Relaxed surfaces of CoV3O9 (C2/c)

Miller indices refer to the conventional cell with roughly a = 14.0 Å, b = 7.0 Å, c = 10.0 Å, beta = 125.8°. A slab's termination, or an adsorbate's site, needn't be the most stable one. Unless it was free, the lattice is the bulk crystal's, which may come from another functional.

A (100) slab (4 Co, 36 O and 12 V atoms), relaxed in r2SCAN+U:
52
Lattice="6.9552 0 0 0 9.9872 0 0 0 25.7928" pbc="T T F"
O 4.508 4.21 7.298
O 2.58 9.105 7.409
Co 2.735 0.671 8.425
O 3.789 2.082 8.513
O 3.415 6.768 8.471
V 2.463 8.003 8.717
V 4.71 3.71 8.775
O 6.253 2.787 9.034
O 0.781 7.405 8.994
O 1.012 0.702 9.142
O 5.781 5.293 9.371
O 3.47 4.099 10.028
O 3.151 9.132 9.99
V 6.876 1.557 10.073
V 6.861 6.34 10.087
O 5.586 0.518 10.656
O 1.121 5.421 10.902
O 6.093 7.304 11.237
V 4.052 9.899 11.344
O 0.693 2.29 11.359
V 2.744 4.872 11.415
O 3.15 1.174 11.888
O 3.662 6.164 11.87
O 4.306 8.844 12.581
O 2.563 3.818 12.682
Co 5.17 7.036 12.857
Co 1.683 2.052 12.972
O 6.061 5.275 13.147
O 0.816 0.243 13.241
O 0.161 2.912 13.96
O 6.63 7.912 13.952
V 6.211 4.212 14.412
O 4.177 6.794 14.463
V 0.581 9.177 14.482
O 2.596 1.787 14.595
O 4.576 3.684 14.903
O 2.12 8.575 15.157
V 3.374 2.758 15.735
V 3.4 7.524 15.748
O 6.926 4.967 15.817
O 6.642 9.94 15.851
O 2.298 3.795 16.459
O 4.489 8.369 16.69
O 4.27 1.704 16.83
O 2.763 6.294 16.771
V 5.941 1.095 17.112
V 1.207 5.393 17.057
O 0.308 7.011 17.325
O 6.904 2.315 17.386
Co 6.224 8.433 17.366
O 6.03 9.962 18.409
O 1.028 4.875 18.531

A (100) slab with H2O added as an adsorbate (4 Co, 2 H, 37 O and 12 V atoms), relaxed in r2SCAN+U with the first 15 atoms held:
55
Lattice="6.9552 0 0 0 9.9872 0 0 0 25.7928" pbc="T T F"
O 4.293 4.255 6.151
O 2.714 9.083 6.242
Co 2.762 0.692 7.212
O 3.786 2.047 7.398
O 3.486 6.814 7.493
V 4.625 3.709 7.582
V 2.495 8.035 7.583
O 0.944 0.721 7.673
O 6.208 2.808 7.826
O 0.812 7.438 7.769
O 5.826 5.295 8.022
V 6.902 1.541 8.747
V 6.838 6.343 8.805
O 3.082 9.283 8.819
O 3.512 4.193 8.892
O 5.663 0.481 9.411
O 1.062 5.415 9.668
O 5.978 7.265 9.925
O 0.878 2.201 9.969
V 4.114 9.968 10.147
V 2.681 4.935 10.238
O 3.513 6.268 10.743
O 3.336 1.294 10.751
O 4.343 8.882 11.361
O 2.476 3.876 11.498
Co 5.139 7.043 11.594
Co 1.701 2.041 11.683
O 5.894 5.2 11.808
O 0.987 0.161 11.854
O 6.941 2.782 12.439
O 6.727 7.857 12.532
V 6.164 4.109 13.025
V 0.613 9.148 13.111
O 4.256 6.864 13.286
O 2.47 1.896 13.395
O 4.602 3.66 13.762
O 2.128 8.59 13.914
O 6.536 0.041 14.264
O 0.21 4.831 14.283
V 3.389 7.553 14.532
V 3.368 2.723 14.563
O 2.409 3.759 15.422
O 4.256 1.541 15.547
O 4.436 8.393 15.536
O 2.779 6.281 15.562
O 0.331 7.063 15.636
V 5.947 0.934 15.69
V 1.141 5.438 15.65
O 6.87 2.192 15.916
Co 6.097 8.093 16.411
O 6.234 9.795 17.009
O 0.607 4.958 17.079
H 4.566 6.285 17.341
H 6.067 5.875 17.595
O 5.424 6.621 17.642

A (100) slab with H2O added as an adsorbate (4 Co, 2 H, 37 O and 12 V atoms, net moment 4 μB), relaxed in r2SCAN+U with the first 15 atoms held:
55
Lattice="6.9552 0 0 0 9.9872 0 0 0 25.7928" pbc="T T F"
O 4.293 4.255 6.151
O 2.714 9.083 6.242
Co 2.762 0.692 7.212
O 3.786 2.047 7.398
O 3.486 6.814 7.493
V 4.625 3.709 7.582
V 2.495 8.035 7.583
O 0.944 0.721 7.673
O 6.208 2.808 7.826
O 0.812 7.438 7.769
O 5.826 5.295 8.022
V 6.902 1.541 8.747
V 6.838 6.343 8.805
O 3.082 9.283 8.819
O 3.512 4.193 8.892
O 5.667 0.471 9.407
O 1.056 5.417 9.682
O 5.957 7.267 9.906
O 0.87 2.202 9.971
V 4.119 9.964 10.142
V 2.679 4.934 10.242
O 3.343 1.297 10.729
O 3.493 6.273 10.777
O 4.337 8.879 11.363
O 2.483 3.871 11.493
Co 5.128 7.035 11.575
Co 1.713 2.031 11.688
O 0.998 0.129 11.788
O 5.831 5.191 11.829
O 0.013 2.811 12.462
O 6.736 7.816 12.466
V 0.591 9.128 13.043
V 6.169 4.12 13.055
O 2.495 1.852 13.358
O 4.306 6.937 13.362
O 4.654 3.642 13.844
O 2.088 8.546 13.886
O 6.479 0.028 14.131
O 0.238 4.915 14.263
V 3.334 7.553 14.549
V 3.398 2.641 14.574
O 4.263 1.427 15.543
O 2.444 3.617 15.451
O 2.788 6.199 15.527
O 4.283 8.466 15.643
V 5.929 0.765 15.656
V 1.06 5.535 15.687
O 0.347 7.127 15.781
O 6.867 1.988 15.981
Co 5.806 7.878 16.432
H 4.29 5.903 16.698
O 6.275 9.533 16.888
O 0.519 4.865 17.037
O 5.106 6.23 17.13
H 5.797 5.526 17.183

A (100) slab with H2O added as an adsorbate (4 Co, 2 H, 37 O and 12 V atoms), relaxed in r2SCAN+U with the first 15 atoms held:
55
Lattice="6.9552 0 0 0 9.9872 0 0 0 25.7928" pbc="T T F"
O 4.293 4.255 6.151
O 2.714 9.083 6.242
Co 2.762 0.692 7.212
O 3.786 2.047 7.398
O 3.486 6.814 7.493
V 4.625 3.709 7.582
V 2.495 8.035 7.583
O 0.944 0.721 7.673
O 6.208 2.808 7.826
O 0.812 7.438 7.769
O 5.826 5.295 8.022
V 6.902 1.541 8.747
V 6.838 6.343 8.805
O 3.082 9.283 8.819
O 3.512 4.193 8.892
O 5.668 0.473 9.407
O 1.057 5.408 9.669
O 5.983 7.257 9.935
O 0.867 2.21 9.974
V 4.114 9.972 10.14
V 2.681 4.937 10.235
O 3.346 1.31 10.733
O 3.517 6.272 10.721
O 4.326 8.889 11.359
O 2.498 3.879 11.5
Co 5.127 7.057 11.603
Co 1.718 2.045 11.673
O 1.019 0.157 11.827
O 5.907 5.231 11.871
O 0.065 2.844 12.492
O 6.664 7.894 12.559
V 6.198 4.139 13.081
V 0.587 9.183 13.103
O 4.17 6.859 13.264
O 2.513 1.866 13.383
O 4.639 3.614 13.773
O 2.05 8.56 13.955
O 6.55 0.135 14.204
O 0.173 4.901 14.38
V 3.355 7.562 14.534
V 3.388 2.695 14.557
O 2.418 3.782 15.394
O 4.453 8.469 15.43
O 4.218 1.534 15.566
O 2.848 6.29 15.626
V 5.928 0.89 15.711
V 1.226 5.331 15.729
O 0.431 7.029 15.92
O 6.835 2.149 16.016
Co 6.003 7.937 16.402
H 4.221 6.106 16.872
O 6.205 9.727 16.956
O 0.685 4.813 17.125
O 5.053 6.346 17.332
H 5.622 5.56 17.373

A (100) slab with H2O added as an adsorbate (4 Co, 2 H, 37 O and 12 V atoms, net moment 4 μB), relaxed in r2SCAN+U with the first 15 atoms held:
55
Lattice="6.9552 0 0 0 9.9872 0 0 0 25.7928" pbc="T T F"
O 4.293 4.255 6.151
O 2.714 9.083 6.242
Co 2.762 0.692 7.212
O 3.786 2.047 7.398
O 3.486 6.814 7.493
V 4.625 3.709 7.582
V 2.495 8.035 7.583
O 0.944 0.721 7.673
O 6.208 2.808 7.826
O 0.812 7.438 7.769
O 5.826 5.295 8.022
V 6.902 1.541 8.747
V 6.838 6.343 8.805
O 3.082 9.283 8.819
O 3.512 4.193 8.892
O 5.669 0.47 9.397
O 1.066 5.424 9.684
O 5.952 7.237 9.918
O 0.848 2.233 9.979
V 4.12 9.968 10.136
V 2.685 4.93 10.247
O 3.348 1.307 10.728
O 3.524 6.245 10.778
O 4.351 8.889 11.35
O 2.499 3.851 11.497
Co 5.153 7.04 11.62
Co 1.722 2.034 11.654
O 1.021 0.163 11.769
O 5.906 5.204 11.933
O 6.8 7.818 12.425
O 0.133 2.868 12.589
V 0.599 9.152 13.024
V 6.181 4.119 13.15
O 4.315 6.998 13.319
O 2.534 1.75 13.373
O 4.602 3.505 13.74
O 2.065 8.626 13.933
O 6.413 0.017 14.052
V 3.388 2.577 14.541
O 0.004 4.902 14.535
V 3.33 7.585 14.54
O 2.338 3.659 15.366
O 2.659 6.251 15.394
O 4.214 1.431 15.542
V 5.928 0.728 15.619
V 1.271 5.116 15.747
O 4.232 8.459 15.668
O 6.863 1.974 15.886
O 0.411 7.096 16.129
H 1.085 7.766 16.294
Co 5.734 7.803 16.538
O 6.328 9.534 16.799
O 5.051 6.293 17.091
O 0.814 4.755 17.21
H 5.742 5.666 17.354

A (100) slab with H2O added as an adsorbate (4 Co, 2 H, 37 O and 12 V atoms), relaxed in r2SCAN+U with the first 15 atoms held:
55
Lattice="6.9552 0 0 0 9.9872 0 0 0 25.7928" pbc="T T F"
O 4.293 4.255 6.151
O 2.714 9.083 6.242
Co 2.762 0.692 7.212
O 3.786 2.047 7.398
O 3.486 6.814 7.493
V 4.625 3.709 7.582
V 2.495 8.035 7.583
O 0.944 0.721 7.673
O 6.208 2.808 7.826
O 0.812 7.438 7.769
O 5.826 5.295 8.022
V 6.902 1.541 8.747
V 6.838 6.343 8.805
O 3.082 9.283 8.819
O 3.512 4.193 8.892
O 5.663 0.48 9.414
O 1.058 5.406 9.663
O 5.995 7.262 9.942
O 0.876 2.203 9.969
V 4.11 9.973 10.144
V 2.681 4.938 10.232
O 3.335 1.302 10.746
O 3.523 6.274 10.701
O 4.321 8.885 11.359
O 2.493 3.886 11.501
Co 5.127 7.058 11.602
Co 1.711 2.054 11.682
O 0.985 0.172 11.86
O 5.923 5.236 11.852
O 0.025 2.816 12.451
O 6.635 7.923 12.604
V 6.196 4.131 13.055
V 0.587 9.194 13.138
O 4.145 6.801 13.235
O 2.494 1.903 13.398
O 4.636 3.644 13.773
O 2.084 8.577 13.922
O 6.602 0.163 14.299
O 0.218 4.833 14.339
V 3.368 7.548 14.504
V 3.39 2.725 14.567
O 2.439 3.789 15.418
O 4.499 8.429 15.364
O 4.247 1.544 15.567
O 2.83 6.318 15.637
V 1.19 5.415 15.702
O 0.365 7.048 15.716
V 5.934 0.925 15.765
O 6.834 2.171 16.114
Co 6.051 8.031 16.399
H 4.328 6.237 16.955
O 6.163 9.724 17.036
O 0.659 4.914 17.111
O 5.139 6.527 17.418
H 5.737 5.761 17.493

A (100) slab with NH3 added as an adsorbate (4 Co, 3 H, 1 N, 36 O and 12 V atoms), relaxed in r2SCAN+U with the first 15 atoms held:
56
Lattice="6.9552 0 0 0 9.9872 0 0 0 25.7928" pbc="T T F"
O 4.293 4.255 6.151
O 2.714 9.083 6.242
Co 2.762 0.692 7.212
O 3.786 2.047 7.398
O 3.486 6.814 7.493
V 4.625 3.709 7.582
V 2.495 8.035 7.583
O 0.944 0.721 7.673
O 6.208 2.808 7.826
O 0.812 7.438 7.769
O 5.826 5.295 8.022
V 6.902 1.541 8.747
V 6.838 6.343 8.805
O 3.082 9.283 8.819
O 3.512 4.193 8.892
O 5.662 0.481 9.413
O 1.062 5.411 9.663
O 5.999 7.264 9.945
O 0.872 2.206 9.97
V 4.109 9.976 10.143
V 2.685 4.94 10.233
O 3.331 1.304 10.745
O 3.536 6.268 10.706
O 4.32 8.889 11.359
O 2.495 3.886 11.502
Co 5.136 7.066 11.607
Co 1.71 2.06 11.683
O 0.97 0.186 11.864
O 5.955 5.264 11.884
O 0.042 2.833 12.465
O 6.631 7.941 12.621
V 6.201 4.139 13.075
V 0.583 9.213 13.148
O 4.147 6.822 13.235
O 2.491 1.885 13.4
O 4.62 3.633 13.732
O 2.082 8.597 13.928
O 6.61 0.174 14.328
O 0.168 4.807 14.411
V 3.367 7.566 14.503
V 3.386 2.729 14.552
O 2.435 3.803 15.391
O 4.489 8.445 15.382
O 4.248 1.57 15.576
O 2.797 6.339 15.609
V 1.198 5.417 15.728
O 0.326 7.028 15.75
V 5.938 0.964 15.779
O 6.837 2.213 16.129
Co 6.052 8.075 16.4
O 6.148 9.777 17.059
O 0.782 4.942 17.185
H 4.38 6.332 17.273
N 5.229 6.701 17.7
H 5.895 5.934 17.81
H 4.996 7.063 18.616

A (100) slab with NH3 added as an adsorbate (4 Co, 3 H, 1 N, 36 O and 12 V atoms, net moment 2 μB), relaxed in r2SCAN+U with the first 15 atoms held:
56
Lattice="6.9552 0 0 0 9.9872 0 0 0 25.7928" pbc="T T F"
O 4.293 4.255 6.151
O 2.714 9.083 6.242
Co 2.762 0.692 7.212
O 3.786 2.047 7.398
O 3.486 6.814 7.493
V 4.625 3.709 7.582
V 2.495 8.035 7.583
O 0.944 0.721 7.673
O 6.208 2.808 7.826
O 0.812 7.438 7.769
O 5.826 5.295 8.022
V 6.902 1.541 8.747
V 6.838 6.343 8.805
O 3.082 9.283 8.819
O 3.512 4.193 8.892
O 5.665 0.477 9.402
O 1.064 5.418 9.674
O 5.976 7.261 9.926
O 0.862 2.206 9.978
V 4.117 9.967 10.14
V 2.687 4.937 10.242
O 3.325 1.29 10.724
O 3.516 6.268 10.764
O 4.346 8.889 11.363
O 2.496 3.873 11.497
Co 5.142 7.045 11.6
Co 1.7 2.049 11.681
O 0.924 0.165 11.858
O 5.881 5.227 11.875
O 0.058 2.842 12.505
O 6.751 7.832 12.525
V 6.192 4.144 13.099
V 0.59 9.141 13.109
O 2.506 1.806 13.34
O 4.295 6.971 13.335
O 4.644 3.62 13.806
O 2.1 8.612 13.926
O 6.47 9.983 14.285
O 0.154 4.885 14.393
V 3.39 2.64 14.526
V 3.367 7.594 14.562
O 2.421 3.586 15.39
O 2.747 6.246 15.481
O 4.239 1.421 15.566
O 4.328 8.475 15.639
V 5.852 0.777 15.714
V 1.055 5.595 15.763
O 0.284 7.124 15.908
O 6.806 1.984 16.037
Co 5.728 7.761 16.73
H 4.159 5.866 17.107
O 0.785 4.884 17.163
O 6.136 9.635 17.199
N 5.039 6.206 17.504
H 5.681 5.418 17.623
H 6.908 9.86 17.728

A (100) slab with NH3 added as an adsorbate (4 Co, 3 H, 1 N, 36 O and 12 V atoms, net moment 4 μB), relaxed in r2SCAN+U with the first 15 atoms held:
56
Lattice="6.9552 0 0 0 9.9872 0 0 0 25.7928" pbc="T T F"
O 4.293 4.255 6.151
O 2.714 9.083 6.242
Co 2.762 0.692 7.212
O 3.786 2.047 7.398
O 3.486 6.814 7.493
V 4.625 3.709 7.582
V 2.495 8.035 7.583
O 0.944 0.721 7.673
O 6.208 2.808 7.826
O 0.812 7.438 7.769
O 5.826 5.295 8.022
V 6.902 1.541 8.747
V 6.838 6.343 8.805
O 3.082 9.283 8.819
O 3.512 4.193 8.892
O 5.638 0.511 9.42
O 1.072 5.433 9.67
O 5.98 7.298 9.897
O 0.879 2.165 9.98
V 2.685 4.934 10.244
V 4.104 9.961 10.163
O 3.278 1.234 10.806
O 3.522 6.256 10.787
O 4.369 8.861 11.363
O 2.445 3.866 11.482
Co 5.172 7.03 11.562
Co 1.629 2.047 11.733
O 5.907 5.212 11.743
O 0.827 0.211 12.081
O 6.826 2.751 12.387
O 6.814 7.794 12.522
V 6.133 4.124 12.985
V 0.652 9.042 13.227
O 4.404 6.878 13.337
O 2.376 1.977 13.417
O 4.554 3.768 13.719
O 2.286 8.629 13.85
O 0.237 4.758 14.212
V 3.34 2.815 14.544
V 3.516 7.587 14.537
O 6.61 9.71 14.637
O 0.222 7.152 15.308
O 4.244 1.601 15.48
O 2.434 3.801 15.458
V 1.034 5.644 15.538
O 2.724 6.365 15.454
O 4.51 8.412 15.655
V 5.91 1.046 15.751
O 6.868 2.291 15.896
Co 6.245 8.489 16.129
O 0.589 5.212 17.014
O 6.025 0.054 17.146
H 4.936 7.146 17.641
H 6.498 6.572 17.682
N 5.914 7.42 17.68
H 6.057 7.97 18.521

A (100) slab with NH3 added as an adsorbate (4 Co, 3 H, 1 N, 36 O and 12 V atoms, net moment 2 μB), relaxed in r2SCAN+U with the first 15 atoms held:
56
Lattice="6.9552 0 0 0 9.9872 0 0 0 25.7928" pbc="T T F"
O 4.293 4.255 6.151
O 2.714 9.083 6.242
Co 2.762 0.692 7.212
O 3.786 2.047 7.398
O 3.486 6.814 7.493
V 4.625 3.709 7.582
V 2.495 8.035 7.583
O 0.944 0.721 7.673
O 6.208 2.808 7.826
O 0.812 7.438 7.769
O 5.826 5.295 8.022
V 6.902 1.541 8.747
V 6.838 6.343 8.805
O 3.082 9.283 8.819
O 3.512 4.193 8.892
O 5.642 0.505 9.412
O 1.071 5.427 9.668
O 5.979 7.29 9.903
O 0.867 2.174 9.988
V 2.684 4.935 10.241
V 4.106 9.964 10.158
O 3.284 1.247 10.788
O 3.518 6.261 10.771
O 4.365 8.87 11.362
O 2.455 3.87 11.488
Co 5.164 7.034 11.57
Co 1.651 2.052 11.726
O 5.916 5.199 11.734
O 0.826 0.228 12.049
O 6.884 2.779 12.45
O 6.81 7.809 12.514
V 6.145 4.147 12.998
V 0.65 9.063 13.201
O 4.418 6.871 13.316
O 2.441 1.937 13.406
O 4.563 3.768 13.719
O 2.269 8.615 13.799
O 0.206 4.848 14.239
V 3.363 2.801 14.541
V 3.491 7.575 14.509
O 6.614 9.746 14.618
O 2.415 3.78 15.422
O 0.315 7.217 15.375
O 4.299 1.626 15.517
O 2.752 6.32 15.454
V 1.069 5.647 15.565
O 4.447 8.412 15.587
V 5.963 1.064 15.743
O 6.933 2.301 15.848
Co 6.289 8.495 16.173
O 0.629 5.205 17.041
O 6.13 0.056 17.153
H 6.561 6.564 17.725
H 5.007 7.169 17.75
N 5.991 7.423 17.755
H 6.183 7.963 18.592

A (100) slab with NH3 added as an adsorbate (4 Co, 3 H, 1 N, 36 O and 12 V atoms), relaxed in r2SCAN+U with the first 15 atoms held:
56
Lattice="6.9552 0 0 0 9.9872 0 0 0 25.7928" pbc="T T F"
O 4.293 4.255 6.151
O 2.714 9.083 6.242
Co 2.762 0.692 7.212
O 3.786 2.047 7.398
O 3.486 6.814 7.493
V 4.625 3.709 7.582
V 2.495 8.035 7.583
O 0.944 0.721 7.673
O 6.208 2.808 7.826
O 0.812 7.438 7.769
O 5.826 5.295 8.022
V 6.902 1.541 8.747
V 6.838 6.343 8.805
O 3.082 9.283 8.819
O 3.512 4.193 8.892
O 5.663 0.477 9.409
O 1.059 5.411 9.667
O 5.993 7.257 9.945
O 0.868 2.21 9.972
V 4.11 9.977 10.141
V 2.684 4.937 10.234
O 3.338 1.31 10.741
O 3.535 6.265 10.707
O 4.319 8.891 11.356
O 2.501 3.881 11.502
Co 5.134 7.066 11.606
Co 1.716 2.054 11.682
O 0.988 0.176 11.835
O 5.939 5.262 11.923
O 0.059 2.848 12.479
O 6.628 7.935 12.608
V 6.193 4.128 13.102
V 0.574 9.219 13.127
O 4.126 6.841 13.232
O 2.491 1.871 13.404
O 4.623 3.591 13.759
O 2.064 8.606 13.932
O 6.589 0.202 14.256
O 0.141 4.803 14.456
V 3.351 7.581 14.5
V 3.38 2.694 14.574
O 2.427 3.803 15.402
O 4.49 8.476 15.363
O 4.207 1.529 15.588
O 2.816 6.34 15.613
V 1.231 5.373 15.735
V 5.916 0.88 15.771
O 0.37 7.044 15.752
O 6.795 2.138 16.152
Co 5.976 7.907 16.39
O 6.185 9.689 17.002
O 0.806 4.939 17.198
H 4.21 6.227 17.197
N 5.048 6.568 17.674
H 5.689 5.785 17.802
H 4.776 6.912 18.587

A (100) slab with NH3 added as an adsorbate (4 Co, 3 H, 1 N, 36 O and 12 V atoms), relaxed in r2SCAN+U with the first 15 atoms held:
56
Lattice="6.9552 0 0 0 9.9872 0 0 0 25.7928" pbc="T T F"
O 4.293 4.255 6.151
O 2.714 9.083 6.242
Co 2.762 0.692 7.212
O 3.786 2.047 7.398
O 3.486 6.814 7.493
V 4.625 3.709 7.582
V 2.495 8.035 7.583
O 0.944 0.721 7.673
O 6.208 2.808 7.826
O 0.812 7.438 7.769
O 5.826 5.295 8.022
V 6.902 1.541 8.747
V 6.838 6.343 8.805
O 3.082 9.283 8.819
O 3.512 4.193 8.892
O 5.662 0.48 9.412
O 1.06 5.409 9.662
O 5.998 7.26 9.947
O 0.871 2.205 9.971
V 4.109 9.976 10.143
V 2.683 4.937 10.233
O 3.33 1.303 10.744
O 3.533 6.265 10.706
O 4.317 8.887 11.357
O 2.495 3.881 11.501
Co 5.134 7.064 11.607
Co 1.71 2.056 11.686
O 0.964 0.186 11.867
O 5.952 5.265 11.893
O 0.041 2.833 12.467
O 6.623 7.945 12.627
V 6.196 4.134 13.08
O 4.141 6.824 13.232
V 0.575 9.216 13.154
O 2.49 1.873 13.4
O 4.617 3.625 13.737
O 2.072 8.593 13.934
O 6.605 0.178 14.336
O 0.158 4.794 14.424
V 3.357 7.56 14.501
V 3.384 2.716 14.556
O 2.431 3.783 15.393
O 4.479 8.434 15.385
O 4.244 1.557 15.583
O 2.793 6.324 15.603
V 1.19 5.41 15.735
V 5.93 0.948 15.794
O 0.322 7.017 15.771
O 6.827 2.193 16.161
Co 6.031 8.051 16.416
O 6.133 9.751 17.069
O 0.788 4.921 17.191
H 4.34 6.285 17.218
N 5.184 6.643 17.667
H 5.846 5.872 17.767
H 4.932 6.974 18.591

A (100) slab (4 Co, 36 O and 12 V atoms), relaxed in r2SCAN+U with the first 15 atoms held:
52
Lattice="6.9552 0 0 0 9.9872 0 0 0 25.7928" pbc="T T F"
O 4.293 4.255 6.151
O 2.714 9.083 6.242
Co 2.762 0.692 7.212
O 3.786 2.047 7.398
O 3.486 6.814 7.493
V 4.625 3.709 7.582
V 2.495 8.035 7.583
O 0.944 0.721 7.673
O 6.208 2.808 7.826
O 0.812 7.438 7.769
O 5.826 5.295 8.022
V 6.902 1.541 8.747
V 6.838 6.343 8.805
O 3.082 9.283 8.819
O 3.512 4.193 8.892
O 5.655 0.489 9.406
O 1.071 5.42 9.664
O 5.985 7.27 9.924
O 0.86 2.2 9.983
V 4.113 9.963 10.148
V 2.686 4.934 10.241
O 3.309 1.271 10.753
O 3.526 6.258 10.758
O 4.354 8.879 11.362
O 2.475 3.866 11.492
Co 5.154 7.039 11.6
Co 1.683 2.049 11.694
O 5.949 5.223 11.799
O 0.88 0.208 11.929
O 0.044 2.829 12.52
O 6.77 7.824 12.548
V 6.165 4.152 13.047
V 0.631 9.116 13.145
O 4.317 6.874 13.305
O 2.5 1.823 13.375
O 4.552 3.663 13.629
O 2.17 8.595 13.885
O 0.045 4.89 14.392
V 3.361 2.748 14.491
V 3.419 7.545 14.545
O 6.563 9.805 14.476
O 2.356 3.801 15.276
O 4.288 1.654 15.529
O 2.729 6.291 15.487
O 4.425 8.374 15.602
V 5.971 1.059 15.714
V 1.15 5.379 15.709
O 0.006 2.28 15.811
O 0.301 7.041 15.879
Co 6.24 8.4 16.071
O 6.187 0.004 17.051
O 0.807 4.838 17.139
